Relaxed point defects in La2MgPtO6 (P21/c)

Each is one defect in a periodic cell, named by the atoms that it adds and removes. Nearby atoms may have rearranged, and its site needn't be the most stable one. Unless it was free, the lattice is the bulk crystal's, which may come from another functional.

O in place of one Pt atom (La16Mg8O49Pt7, charge -2), loosely relaxed in r2SCAN:
80
Lattice="-11.1775 0 0.0022 -5.5886 5.6421 -7.9158 -5.5886 -5.6421 -7.9158" pbc="T T T"
Mg -16.773 0 -15.793
O -11.484 0.161 -14.034
La -19.884 -0.392 -13.767
O -17.385 0.051 -13.843
La -13.665 -0.161 -13.706
O -9.978 -1.821 -12.301
O -15.762 -1.706 -12.153
O -15.159 1.151 -12.226
O -9.669 1.306 -12.2
Mg -14.036 -2.796 -11.885
Pt -16.831 -0.012 -11.896
O -12.19 1.754 -11.795
O -17.954 1.648 -11.553
O -18.457 -1.16 -11.542
O -12.986 -1.158 -11.516
O -10.921 1.008 -11.37
La -11.225 -2.341 -10.148
O -14.458 -2.924 -9.878
O -8.86 -2.946 -9.858
La -16.85 -2.572 -9.928
O -16.371 -0.087 -9.915
La -13.964 0.124 -9.921
O -14.398 2.613 -9.929
O -8.864 2.695 -9.879
La -16.806 3.029 -9.902
La -11.247 3.099 -9.869
La -8.357 0.212 -9.831
O -10.491 -0.28 -9.631
O -6.795 -4.019 -8.371
O -7.201 4.416 -8.359
O -12.288 -3.944 -8.32
O -12.33 1.602 -8.323
O -12.814 4.411 -8.309
O -12.816 -1.172 -8.25
O -7.219 -1.226 -8.236
O -6.769 1.65 -8.247
Pt -13.953 2.768 -7.957
Pt -8.396 -2.855 -7.884
Pt -13.937 -2.826 -7.931
Mg -5.597 -0.006 -7.917
Pt -8.39 2.836 -7.91
Mg -11.143 -0.043 -7.835
O -10.052 3.962 -7.65
O -15.068 -4.47 -7.621
O -15.571 -1.643 -7.632
O -15.128 1.159 -7.582
O -15.577 3.935 -7.609
O -9.502 -4.516 -7.492
O -9.528 1.227 -7.44
O -9.93 -1.658 -7.32
La -5.511 -3.12 -6.061
La -11.162 -3.155 -5.959
La -14.03 -0.251 -5.954
La -11.123 2.615 -5.968
O -13.493 2.841 -5.991
O -7.938 3.009 -5.951
O -7.881 -2.799 -5.919
O -13.54 -2.714 -5.938
La -8.428 -0.258 -5.887
O -11.684 0.138 -5.905
O -6.033 0.09 -5.942
La -5.558 2.595 -5.918
O -10.071 -1.66 -4.31
O -4.464 -1.648 -4.311
O -3.934 1.058 -4.274
O -9.569 1.171 -4.303
Mg -8.451 -2.781 -3.961
Pt -11.186 -0.006 -3.953
Pt -5.609 -0.021 -3.971
Mg -13.977 2.744 -3.97
Mg -2.79 -2.754 -3.927
O -6.773 1.63 -3.689
O -12.8 -1.167 -3.573
O -7.282 -1.138 -3.631
O -12.346 1.611 -3.589
O -10.645 -0.157 -2.016
O -5.179 -0.138 -1.993
La -2.806 0.242 -1.953
La -8.266 0.309 -1.952
Mg -11.166 -0.012 -0.1

O in place of one Pt atom (La16Mg8O49Pt7, charge -4), loosely relaxed in r2SCAN:
80
Lattice="-11.1775 0 0.0022 -5.5886 5.6421 -7.9158 -5.5886 -5.6421 -7.9158" pbc="T T T"
Mg -16.775 0.008 -15.81
O -11.6 0.018 -13.998
La -13.847 -0.15 -13.913
O -17.304 0.079 -13.843
La -19.785 -0.319 -13.667
O -9.862 -1.81 -12.274
O -15.157 1.2 -12.294
O -15.876 -1.81 -12.161
O -9.371 1.252 -12.2
Pt -16.759 -0.01 -11.887
O -13.633 -1.116 -11.742
O -17.774 1.725 -11.59
O -18.396 -1.146 -11.511
O -12.355 1.9 -11.501
O -12.248 -0.878 -11.272
La -8.486 0.257 -9.99
La -13.733 0.389 -9.975
La -11.183 3.023 -9.966
O -14.508 -3.047 -9.858
O -8.778 -2.904 -9.884
La -16.846 -2.512 -9.859
La -11.113 -2.429 -9.93
O -16.221 -0.07 -9.919
O -8.791 2.75 -9.893
O -14.442 2.848 -9.883
La -16.8 3.032 -9.871
O -10.581 -0.156 -9.678
O -6.81 -4.054 -8.366
O -12.322 -3.939 -8.287
O -7.231 -1.161 -8.274
O -12.856 -1.149 -8.257
O -6.778 1.627 -8.295
O -12.291 1.676 -8.259
O -12.749 4.421 -8.285
O -7.182 4.417 -8.348
Pt -13.984 -2.811 -7.905
Pt -8.352 -2.817 -7.912
Mg -16.743 0.024 -7.927
Pt -13.934 2.828 -7.922
Pt -8.36 2.828 -7.918
Mg -11.146 -0.022 -7.843
O -9.543 -4.435 -7.596
O -15.114 1.218 -7.594
O -15.548 3.987 -7.572
O -9.934 4.061 -7.568
O -15.074 -4.479 -7.53
O -15.645 -1.694 -7.5
O -9.525 1.234 -7.476
O -9.935 -1.643 -7.422
O -7.863 -2.773 -5.955
O -13.458 -2.594 -5.963
La -8.343 -0.256 -5.968
La -14.073 -0.233 -5.982
La -11.101 2.586 -6.007
O -13.438 2.801 -5.967
O -7.944 2.953 -5.951
La -11.121 -3.108 -5.935
O -11.685 0.113 -5.911
O -5.987 0.252 -5.932
La -5.543 2.752 -5.842
La -5.481 -3.374 -5.68
O -10.014 -1.628 -4.362
O -9.561 1.112 -4.382
O -4.45 -1.608 -4.251
O -3.863 1.064 -4.215
Mg -13.886 -2.793 -3.979
Mg -8.392 -2.74 -3.966
Pt -11.166 -0.018 -3.964
Pt -5.589 0.055 -3.96
Mg -13.899 2.745 -3.973
Mg -8.524 2.696 -3.968
O -7.306 -0.986 -3.702
O -12.771 -1.177 -3.567
O -6.721 1.737 -3.627
O -12.318 1.588 -3.543
O -10.651 -0.151 -2.007
O -5.171 -0.114 -1.985
La -2.765 0.228 -1.999
La -8.285 0.237 -1.91
Mg -11.145 0.015 -0.06

O in place of one Pt atom (La16Mg8O49Pt7, charge -3, atomic moments summing to 0.9 μB), loosely relaxed in r2SCAN:
80
Lattice="-11.1775 0 0.0022 -5.5886 5.6421 -7.9158 -5.5886 -5.6421 -7.9158" pbc="T T T"
Mg -16.771 -0.013 -15.805
O -11.53 0.122 -14.007
La -19.805 -0.422 -13.78
O -17.35 0.051 -13.844
La -13.714 -0.188 -13.683
O -9.975 -1.845 -12.277
O -15.763 -1.724 -12.154
O -15.174 1.154 -12.241
O -9.234 1.207 -12.222
Pt -16.805 -0.012 -11.891
O -10.851 1.216 -11.556
O -17.824 1.706 -11.574
O -18.435 -1.176 -11.53
O -12.983 -1.24 -11.524
O -12.564 1.671 -11.469
La -11.261 -2.354 -10.147
La -13.868 0.22 -9.981
O -14.502 -3.019 -9.866
O -8.886 -2.934 -9.866
La -16.856 -2.55 -9.896
O -16.302 -0.085 -9.919
La -8.439 0.237 -9.938
O -8.829 2.706 -9.892
O -14.479 2.761 -9.89
La -16.832 3.038 -9.868
La -11.25 3.028 -9.902
O -10.64 -0.174 -9.701
O -6.804 -4.027 -8.369
O -12.295 -3.947 -8.33
O -12.838 -1.175 -8.295
O -7.254 -1.193 -8.29
O -12.364 1.619 -8.284
O -6.789 1.633 -8.253
O -12.836 4.427 -8.251
O -7.213 4.418 -8.329
Pt -13.952 -2.826 -7.928
Pt -8.39 -2.844 -7.907
Mg -5.603 -0.013 -7.932
Pt -13.983 2.784 -7.935
Pt -8.4 2.826 -7.917
Mg -11.178 -0.032 -7.84
O -15.074 -4.473 -7.558
O -15.617 -1.695 -7.561
O -15.151 1.169 -7.594
O -15.606 3.944 -7.584
O -10.047 3.964 -7.636
O -9.495 -4.511 -7.502
O -9.553 1.218 -7.488
O -9.942 -1.634 -7.419
La -11.126 -3.148 -5.977
O -13.449 -2.602 -5.974
La -14.045 -0.224 -5.977
La -11.115 2.605 -5.969
O -13.489 2.77 -5.969
La -5.48 -3.238 -5.905
O -7.858 -2.778 -5.947
La -8.404 -0.255 -5.938
O -11.684 0.142 -5.907
O -6.022 0.129 -5.941
La -5.583 2.622 -5.897
O -7.969 2.972 -5.949
O -10.044 -1.627 -4.371
O -4.444 -1.674 -4.298
O -9.565 1.156 -4.348
O -3.911 1.037 -4.249
Mg -8.458 -2.759 -3.962
Mg -13.887 -2.75 -3.962
Pt -11.179 -0.001 -3.956
Pt -5.595 -0.033 -3.969
Mg -2.794 2.728 -3.959
Mg -8.473 2.805 -3.949
O -7.27 -1.127 -3.654
O -6.762 1.61 -3.677
O -12.341 1.607 -3.557
O -12.785 -1.152 -3.548
O -5.185 -0.174 -1.993
O -10.654 -0.146 -2.008
La -2.813 0.231 -1.948
La -8.277 0.255 -1.944
Mg -11.173 0.002 -0.078

La in place of one O atom (La17Mg8O47Pt8, charge +1), loosely relaxed in r2SCAN:
80
Lattice="-11.1775 0 0.0022 -5.5886 5.6421 -7.9158 -5.5886 -5.6421 -7.9158" pbc="T T T"
Mg -11.231 -0.02 -15.779
La -19.603 -0.583 -13.852
La -14.062 -0.216 -13.874
O -17.24 0.194 -13.822
O -11.688 0.181 -13.828
O -15.641 -1.587 -12.361
O -10.038 -1.632 -12.247
O -15.14 1.209 -12.2
O -9.436 1.103 -12.087
Pt -16.75 0.012 -11.873
Pt -11.123 0.015 -11.896
Mg -8.458 -2.795 -11.828
O -12.814 -1.157 -11.69
O -18.359 -1.218 -11.612
O -12.269 1.699 -11.578
O -17.88 1.666 -11.471
La -13.792 0.477 -10.189
La -17.041 -2.729 -10.106
O -14.688 -3.02 -10.046
O -10.524 -0.099 -9.989
La -8.271 0.303 -9.97
O -8.667 -2.916 -9.871
La -11.153 -2.65 -9.901
O -16.197 -0.275 -9.881
O -14.432 2.778 -9.904
O -8.806 2.836 -9.901
La -16.836 3.177 -9.888
La -11.178 3.151 -9.879
O -12.514 -1.068 -8.702
O -12.293 -3.922 -8.358
O -12.272 1.695 -8.356
La -14.405 -1.758 -8.295
O -7.052 -1.251 -8.267
O -6.798 1.706 -8.282
O -6.714 -3.969 -8.216
O -7.247 4.504 -8.199
O -12.836 4.336 -8.142
Mg -11.09 0.055 -8.043
Mg -5.691 0.184 -7.987
Mg -11.239 -5.551 -7.906
Pt -8.33 -2.789 -7.907
Pt -13.99 2.664 -7.937
Pt -8.397 2.877 -7.949
O -15.014 -5.09 -7.712
O -14.948 0.812 -7.692
O -9.523 1.245 -7.655
O -9.991 4.091 -7.664
O -9.525 -4.401 -7.618
O -9.927 -1.588 -7.6
O -15.734 3.649 -7.557
Pt -14.417 -3.589 -6.579
La -11.075 2.598 -6.068
La -11.147 -2.992 -6.027
La -8.503 -0.185 -5.96
O -6.014 0.042 -5.97
O -11.542 0.147 -6.004
O -13.547 2.642 -5.956
O -8.048 2.912 -5.97
O -8.109 -2.678 -5.918
O -13.33 -2.108 -5.776
La -5.735 2.618 -5.837
La -5.82 -2.943 -5.686
La -13.879 0.142 -5.54
O -9.654 1.224 -4.464
O -10.054 -1.568 -4.312
O -4.442 -1.558 -4.23
O -4.154 1.343 -4.128
Mg -8.494 -2.686 -3.955
Pt -11.198 0.022 -3.984
Pt -5.66 0.03 -3.955
Mg -8.486 2.834 -3.985
Mg -13.935 -2.728 -3.936
O -12.521 1.534 -3.751
O -7.194 -1.218 -3.67
O -6.854 1.641 -3.649
O -12.781 -1.1 -3.417
O -5.242 -0.064 -1.993
O -10.761 -0.014 -2.017
La -2.843 0.209 -1.857
La -8.304 0.337 -1.876

La in place of one O atom (La17Mg8O47Pt8, charge +3), loosely relaxed in r2SCAN:
80
Lattice="-11.1775 0 0.0022 -5.5886 5.6421 -7.9158 -5.5886 -5.6421 -7.9158" pbc="T T T"
La -13.972 -0.251 -13.887
La -19.496 -0.242 -13.926
O -11.544 -0.072 -13.866
O -17.11 -0.011 -13.886
O -15.497 -1.692 -12.317
O -9.844 -1.571 -12.198
O -15.077 1.074 -12.247
O -9.497 1.144 -12.239
Mg -19.512 -2.816 -11.861
Pt -16.675 -0.093 -11.921
Pt -11.095 -0.058 -11.882
Mg -13.934 2.64 -11.808
O -18.255 -1.289 -11.57
O -12.669 -1.266 -11.584
O -17.883 1.545 -11.613
O -12.276 1.546 -11.577
La -16.636 -2.907 -10.226
La -8.303 0.192 -10.099
O -16.24 -0.31 -9.981
La -13.765 0.123 -9.963
O -8.922 2.792 -10.025
O -8.745 -2.866 -9.875
O -14.351 -2.826 -9.881
O -10.7 -0.129 -9.908
O -14.346 2.545 -9.871
La -11.274 3.032 -9.912
La -16.713 3.083 -9.945
La -11.193 -2.651 -9.777
O -6.768 1.709 -8.556
O -7.164 4.554 -8.419
O -12.75 4.391 -8.261
O -12.177 -4.096 -8.221
O -6.555 -3.718 -8.203
O -12.843 -1.105 -8.184
O -12.262 1.636 -8.195
Pt -8.366 2.976 -8.126
Mg -16.716 -5.605 -7.954
O -7.551 -0.898 -7.997
Pt -8.348 -2.792 -7.893
Pt -14.15 -2.626 -7.861
Mg -11.092 -0.018 -7.941
Pt -13.909 2.775 -7.919
La -16.446 -0.549 -7.793
O -9.32 -4.546 -7.722
O -9.449 1.269 -7.613
O -15.507 4.002 -7.642
O -9.94 4.041 -7.605
O -15.129 -4.389 -7.513
O -10.084 -1.802 -7.527
O -15.044 1.164 -7.497
Mg -7.586 1.051 -7.021
O -7.778 2.877 -6.132
La -11.274 -3.234 -6.008
La -11.086 2.617 -6.039
O -13.508 2.922 -5.952
O -7.914 -2.873 -5.901
O -13.557 -2.605 -5.938
O -11.377 0.017 -5.929
O -6.305 0.295 -5.86
La -5.326 2.759 -5.863
La -5.499 -3.31 -5.843
La -13.715 -0.132 -5.777
La -8.787 -0.68 -5.618
O -4.456 -1.541 -4.591
O -4.022 1.208 -4.303
O -10.087 -1.81 -4.165
O -9.57 1.209 -4.225
Mg -13.978 -2.789 -4.008
Pt -5.645 0.006 -3.983
Mg -8.267 2.781 -4.025
Pt -11.134 -0.053 -3.934
O -12.376 1.502 -3.828
O -12.758 -1.2 -3.618
O -7.264 -1.211 -3.604
O -6.75 1.599 -3.467
O -5.095 -0.225 -2.067
O -10.679 0.046 -1.987
La -2.794 0.255 -2.015
La -8.195 0.335 -1.858
Mg -5.483 -0.036 -0.069

La in place of one O atom (La17Mg8O47Pt8, charge +5, atomic moments summing to 1.8 μB), loosely relaxed in r2SCAN:
80
Lattice="-11.1775 0 0.0022 -5.5886 5.6421 -7.9158 -5.5886 -5.6421 -7.9158" pbc="T T T"
O -11.764 0.329 -13.86
La -14.3 -0.014 -13.8
O -17.087 0.202 -13.843
La -19.435 -0.27 -13.63
O -9.636 1.237 -12.355
O -10.068 -1.602 -12.269
O -15.585 -1.565 -12.212
O -15.229 1.312 -12.107
Mg -13.901 -2.761 -11.948
Pt -16.763 0.069 -11.863
Pt -11.226 0.058 -11.899
Mg -19.525 2.799 -11.9
Mg -19.513 -2.821 -11.845
O -18.39 -1.124 -11.609
O -17.973 1.613 -11.533
O -12.369 1.671 -11.508
O -12.814 -1.127 -11.426
La -16.827 -2.398 -10.088
O -14.498 -3.196 -9.86
O -8.836 -2.822 -9.946
La -11.203 -2.459 -9.933
O -16.313 -0.009 -9.899
O -10.741 0.027 -9.949
La -8.351 0.266 -9.864
La -13.895 0.366 -9.877
O -8.787 2.678 -9.891
O -14.404 2.878 -9.85
La -16.816 3.039 -9.946
La -11.111 2.975 -9.834
O -6.87 -3.926 -8.424
O -7.189 4.48 -8.439
O -12.295 -3.921 -8.312
O -7.237 -1.146 -8.286
O -12.811 -1.089 -8.241
O -6.699 1.708 -8.172
O -12.387 1.76 -8.213
La -16.171 -4.922 -8.07
O -13.013 4.629 -8.103
Pt -13.951 -2.919 -7.953
Pt -8.425 -2.757 -7.994
Mg -11.158 0.086 -7.953
Mg -11.209 -5.603 -7.941
Mg -16.742 -0.044 -7.948
Pt -14.02 2.886 -7.862
Pt -8.348 2.875 -7.935
O -9.593 -4.362 -7.687
O -15.713 -2.011 -7.673
O -9.991 -1.555 -7.652
O -15.041 1.109 -7.558
O -9.542 1.284 -7.592
O -9.992 4.049 -7.591
O -15.662 4.062 -7.407
Mg -6.318 4.284 -6.79
La -11.093 -2.919 -5.982
O -13.498 -2.757 -6.009
O -8.108 -2.749 -5.987
La -8.439 -0.199 -6.046
O -11.556 0.136 -5.978
La -11.126 2.614 -5.964
O -7.694 3.184 -5.997
La -13.838 -0.313 -5.948
O -5.891 -0.135 -5.945
O -13.58 2.896 -5.902
La -5.197 2.166 -5.78
La -5.773 -2.758 -5.652
O -9.923 -1.516 -4.391
O -9.481 1.246 -4.441
O -4.308 -1.628 -4.193
O -3.837 1.078 -4.211
Pt -5.491 -0.065 -3.953
Pt -11.09 0.056 -4.035
Mg -8.432 -2.771 -3.931
O -7.047 -1.302 -3.793
O -12.685 -1.167 -3.689
O -6.657 1.602 -3.7
O -12.264 1.668 -3.659
La -8.06 0.139 -2.252
O -10.555 -0.138 -2.134
O -5.221 -0.173 -1.986
La -2.77 0.241 -2.044

La in place of one O atom (La17Mg8O47Pt8, charge -1), loosely relaxed in r2SCAN:
80
Lattice="-11.1775 0 0.0022 -5.5886 5.6421 -7.9158 -5.5886 -5.6421 -7.9158" pbc="T T T"
Mg -11.203 0.015 -15.742
La -19.191 -0.732 -14.298
La -14.109 -0.207 -13.87
O -17.02 0.148 -13.923
O -11.818 -0.211 -13.806
Pt -20.797 1.314 -13.743
O -15.631 -1.551 -12.262
O -9.988 -1.525 -12.162
O -15.157 1.225 -12.216
Mg -14.052 -2.802 -11.858
Mg -8.414 -2.738 -11.902
Pt -16.77 0.075 -11.923
Pt -11.238 0.038 -11.844
O -9.787 1.51 -11.816
O -18.379 -1.132 -11.718
O -12.749 -1.281 -11.601
O -17.929 1.696 -11.564
O -12.463 1.609 -11.522
O -14.7 -2.977 -10.036
La -16.927 -2.52 -10.044
O -10.591 0.048 -9.956
La -13.932 0.233 -10.031
La -8.285 0.354 -10.028
O -8.614 -2.793 -9.907
La -11.112 -2.509 -9.905
O -16.401 -0.04 -9.92
O -14.538 2.673 -9.904
O -8.733 2.873 -9.927
La -11.181 3.067 -9.932
La -16.861 3.155 -9.89
O -12.639 -1.066 -8.663
O -12.627 4.624 -8.465
O -12.384 1.666 -8.352
O -6.808 1.716 -8.328
O -12.032 -3.837 -8.237
O -7.219 -1.088 -8.164
O -7.249 4.546 -8.236
Mg -11.046 -5.511 -8.088
O -6.602 -3.813 -8.145
Mg -11.192 0.08 -8.05
Mg -5.713 0.178 -7.952
Pt -8.388 2.911 -7.968
Pt -8.327 -2.741 -7.929
Pt -14.169 2.511 -7.944
O -14.943 -4.932 -7.775
La -14.002 -2.722 -7.848
O -9.365 -4.442 -7.685
O -9.96 -1.567 -7.679
O -9.584 1.313 -7.713
O -9.991 4.062 -7.653
O -15.789 3.71 -7.6
O -15.476 -0.966 -7.356
La -10.99 -3.006 -5.975
La -8.607 -0.091 -6.035
O -11.444 0.224 -5.994
O -13.54 2.573 -5.989
La -11.033 2.608 -6.029
O -8.137 2.914 -5.957
O -8.179 -2.611 -5.93
La -5.877 -2.269 -5.935
O -6.221 0.323 -5.905
O -13.052 -2.116 -5.803
La -13.897 0.07 -5.794
La -5.76 2.858 -5.781
O -4.319 -1.384 -4.377
O -9.61 1.255 -4.409
O -4.113 1.407 -4.271
O -9.96 -1.494 -4.223
Mg -13.862 -2.617 -4.041
Pt -11.172 0.079 -3.966
Pt -5.602 0.127 -3.964
Mg -8.431 -2.782 -3.92
O -7.084 -1.254 -3.706
O -12.397 1.66 -3.704
O -12.746 -1.044 -3.46
O -6.847 1.644 -3.51
O -4.967 -0.059 -2.09
La -8.372 0.197 -2.081
O -10.796 -0.008 -1.994
La -2.675 0.327 -1.942

La in place of one O atom (La17Mg8O47Pt8, charge -3), loosely relaxed in r2SCAN:
80
Lattice="-11.1775 0 0.0022 -5.5886 5.6421 -7.9158 -5.5886 -5.6421 -7.9158" pbc="T T T"
Mg -11.303 0 -15.68
La -19.547 -0.335 -13.884
La -14.179 -0.334 -13.791
O -11.809 0.289 -13.849
O -17.041 -0.014 -13.721
O -10.35 -1.734 -12.373
O -9.531 1.147 -12.315
O -14.735 1.334 -12.346
O -15.708 -1.847 -12.208
Pt -11.237 0.017 -11.955
O -12.909 -1.101 -11.667
Pt -16.645 -0.14 -11.704
O -18.991 -1.303 -11.634
O -12.2 1.736 -11.498
O -17.822 1.552 -11.377
La -17.471 -2.52 -10.381
O -14.015 -3.175 -10.205
La -13.954 0.42 -10.053
La -11.546 -2.581 -9.97
O -10.737 -0.138 -10.012
La -8.411 0.274 -10.035
O -8.945 -3.106 -9.932
O -8.8 2.722 -9.939
O -14.431 2.841 -9.901
La -16.848 3.025 -9.825
La -11.151 3.054 -9.845
O -16.145 -0.531 -9.714
O -12.229 -4.449 -8.829
La -15.039 -2.572 -8.478
O -13.023 -1.039 -8.529
O -6.705 -3.928 -8.386
O -7.331 -1.198 -8.443
O -6.816 1.573 -8.315
O -12.412 1.69 -8.301
O -12.794 4.386 -8.178
O -7.208 4.446 -8.232
Mg -11.3 -0.061 -8.104
O -15.201 -4.814 -7.99
Pt -8.431 -2.832 -7.986
Pt -8.394 2.798 -7.998
Mg -5.696 -0.051 -7.854
Pt -14.042 2.817 -7.941
Mg -11.125 5.591 -7.885
O -9.624 1.239 -7.814
O -15.23 1.21 -7.697
O -15.738 3.907 -7.659
O -10.069 -1.705 -7.638
O -9.996 3.956 -7.644
O -9.492 -4.503 -7.543
Pt -12.891 -3.54 -7.198
O -15.691 -1.295 -6.842
O -11.465 0.17 -6.19
La -8.698 -0.142 -6.067
O -8.037 -2.464 -6.015
La -13.795 -0.132 -6.003
La -11.213 2.481 -6.05
La -5.662 2.451 -6.043
O -13.612 2.818 -5.987
O -8.047 2.809 -6.033
O -6.372 0.126 -5.924
La -5.728 -2.898 -5.683
La -10.791 -3.074 -5.622
O -13.165 -2.344 -5.619
O -4.08 1.105 -4.532
O -9.63 1.136 -4.359
O -4.436 -1.737 -4.153
Mg -8.442 2.699 -4.13
Mg -3.186 2.729 -4.071
O -9.913 -1.516 -4.004
Pt -5.596 -0.067 -4.044
Mg -13.895 -2.79 -3.927
Mg -8.29 -2.698 -3.921
O -12.609 1.456 -3.853
O -6.688 1.588 -3.838
Pt -11.174 0.013 -3.703
O -7.091 -1.271 -3.572
O -12.682 -1.244 -3.266
O -5.014 -0.269 -2.102
La -8.355 0.11 -2.059
La -2.804 0.164 -1.96

La in place of one O atom (La17Mg8O47Pt8, charge +2, atomic moments summing to 0.9 μB), loosely relaxed in r2SCAN:
80
Lattice="-11.1775 0 0.0022 -5.5886 5.6421 -7.9158 -5.5886 -5.6421 -7.9158" pbc="T T T"
Mg -11.229 -0.014 -15.797
La -19.61 -0.681 -13.867
La -14.076 -0.223 -13.893
O -11.699 0.192 -13.861
O -17.235 0.166 -13.81
O -15.628 -1.581 -12.344
O -9.484 1.212 -12.293
O -10.04 -1.629 -12.247
O -15.143 1.209 -12.206
Mg -14.071 -2.797 -11.879
Pt -16.753 0.009 -11.864
Pt -11.116 0.037 -11.945
Mg -8.465 -2.805 -11.808
O -12.754 -1.176 -11.679
O -18.37 -1.216 -11.605
O -12.271 1.708 -11.618
O -17.889 1.657 -11.454
La -13.789 0.458 -10.209
La -17.031 -2.713 -10.118
O -14.657 -2.966 -9.992
O -10.543 -0.089 -10.022
La -8.281 0.304 -9.97
O -8.712 -2.907 -9.863
La -11.19 -2.62 -9.889
O -16.195 -0.261 -9.87
O -14.424 2.76 -9.905
O -8.837 2.815 -9.918
La -16.836 3.168 -9.877
La -11.205 3.172 -9.887
O -12.57 -1.088 -8.678
O -12.269 1.681 -8.381
O -7.063 -1.239 -8.285
O -6.819 1.703 -8.29
O -12.417 -3.916 -8.204
O -6.693 -3.938 -8.21
La -14.479 -1.72 -8.218
O -12.841 4.315 -8.162
O -7.261 4.511 -8.206
Mg -11.109 0.049 -8.049
Mg -5.703 0.201 -7.986
Pt -8.411 2.876 -7.963
Mg -11.266 -5.565 -7.877
Pt -8.335 -2.778 -7.912
Pt -13.985 2.634 -7.942
O -14.987 -5.119 -7.711
O -14.935 0.784 -7.693
O -9.527 1.238 -7.666
O -9.997 4.097 -7.681
O -9.553 -4.382 -7.617
O -9.942 -1.59 -7.613
O -15.734 3.616 -7.546
Pt -14.109 -3.718 -6.643
La -11.046 2.593 -6.067
La -11.072 -2.993 -5.965
La -8.505 -0.172 -5.961
O -6.013 0.036 -5.973
O -11.511 0.16 -5.985
O -13.52 2.605 -5.959
O -8.076 2.909 -5.976
O -8.085 -2.664 -5.92
O -13.261 -2.123 -5.775
La -5.76 2.618 -5.828
La -5.804 -2.96 -5.728
La -13.853 0.143 -5.522
O -9.637 1.222 -4.409
O -10.027 -1.552 -4.275
O -4.444 -1.551 -4.273
O -4.157 1.347 -4.138
Mg -8.468 -2.691 -3.952
Pt -11.193 0.027 -3.963
Pt -5.663 0.041 -3.959
Mg -13.92 -2.71 -3.938
O -7.193 -1.208 -3.669
O -12.525 1.53 -3.723
O -6.855 1.647 -3.629
O -12.785 -1.092 -3.405
O -10.76 -0.014 -1.999
O -5.3 0.011 -1.975
La -8.34 0.313 -1.917
La -2.869 0.221 -1.85

La in place of one O atom (La17Mg8O47Pt8, charge +4, atomic moments summing to 0.8 μB), loosely relaxed in r2SCAN:
80
Lattice="-11.1775 0 0.0022 -5.5886 5.6421 -7.9158 -5.5886 -5.6421 -7.9158" pbc="T T T"
O -11.754 0.336 -13.866
La -14.294 -0.015 -13.797
O -17.088 0.186 -13.842
La -19.432 -0.253 -13.638
O -10.064 -1.599 -12.278
O -9.634 1.237 -12.346
O -15.588 -1.565 -12.221
O -15.224 1.307 -12.108
Mg -13.906 -2.761 -11.948
Pt -16.763 0.069 -11.86
Pt -11.227 0.059 -11.9
Mg -19.52 2.797 -11.896
Mg -19.512 -2.816 -11.844
O -18.397 -1.116 -11.611
O -17.972 1.61 -11.512
O -12.373 1.67 -11.501
O -12.819 -1.125 -11.434
La -16.821 -2.386 -10.074
O -14.511 -3.184 -9.894
O -8.847 -2.813 -9.946
La -11.225 -2.471 -9.91
O -16.31 0.002 -9.895
O -10.75 0.03 -9.945
La -8.359 0.26 -9.862
La -13.895 0.358 -9.87
O -8.796 2.67 -9.887
O -14.409 2.861 -9.85
La -16.81 3.044 -9.948
La -11.12 2.98 -9.834
O -6.872 -3.937 -8.436
O -7.194 4.474 -8.445
O -12.271 -3.943 -8.346
O -7.254 -1.127 -8.289
O -12.819 -1.099 -8.247
O -6.69 1.717 -8.171
O -12.387 1.759 -8.213
La -16.153 -4.886 -8.077
O -12.999 4.618 -8.109
Pt -13.958 -2.918 -7.957
Pt -8.423 -2.759 -7.994
Mg -11.198 -5.601 -7.944
Mg -16.746 -0.05 -7.942
Mg -11.168 0.081 -7.949
Pt -14.019 2.886 -7.862
Pt -8.349 2.872 -7.933
O -9.569 -4.386 -7.678
O -15.764 -2.002 -7.664
O -9.995 -1.551 -7.651
O -15.043 1.108 -7.552
O -9.547 1.28 -7.586
O -9.998 4.039 -7.583
O -15.653 4.075 -7.412
Mg -6.308 4.296 -6.805
La -11.106 -2.94 -6.011
O -13.475 -2.77 -5.981
O -8.096 -2.756 -5.985
La -13.855 -0.362 -5.964
La -8.452 -0.216 -6.04
O -11.574 0.131 -5.978
La -11.136 2.606 -5.957
O -7.684 3.194 -5.999
O -5.912 -0.123 -5.939
O -13.577 2.909 -5.9
La -5.192 2.168 -5.779
La -5.761 -2.747 -5.662
O -9.481 1.247 -4.453
O -9.93 -1.526 -4.407
O -4.308 -1.631 -4.189
O -3.829 1.075 -4.22
Pt -5.488 -0.063 -3.951
Pt -11.09 0.055 -4.032
Mg -8.433 -2.766 -3.929
O -7.049 -1.296 -3.779
O -12.686 -1.167 -3.674
O -6.648 1.609 -3.71
O -12.264 1.678 -3.646
La -8.036 0.187 -2.231
O -10.541 -0.138 -2.129
O -5.194 -0.184 -1.986
La -2.759 0.252 -2.049
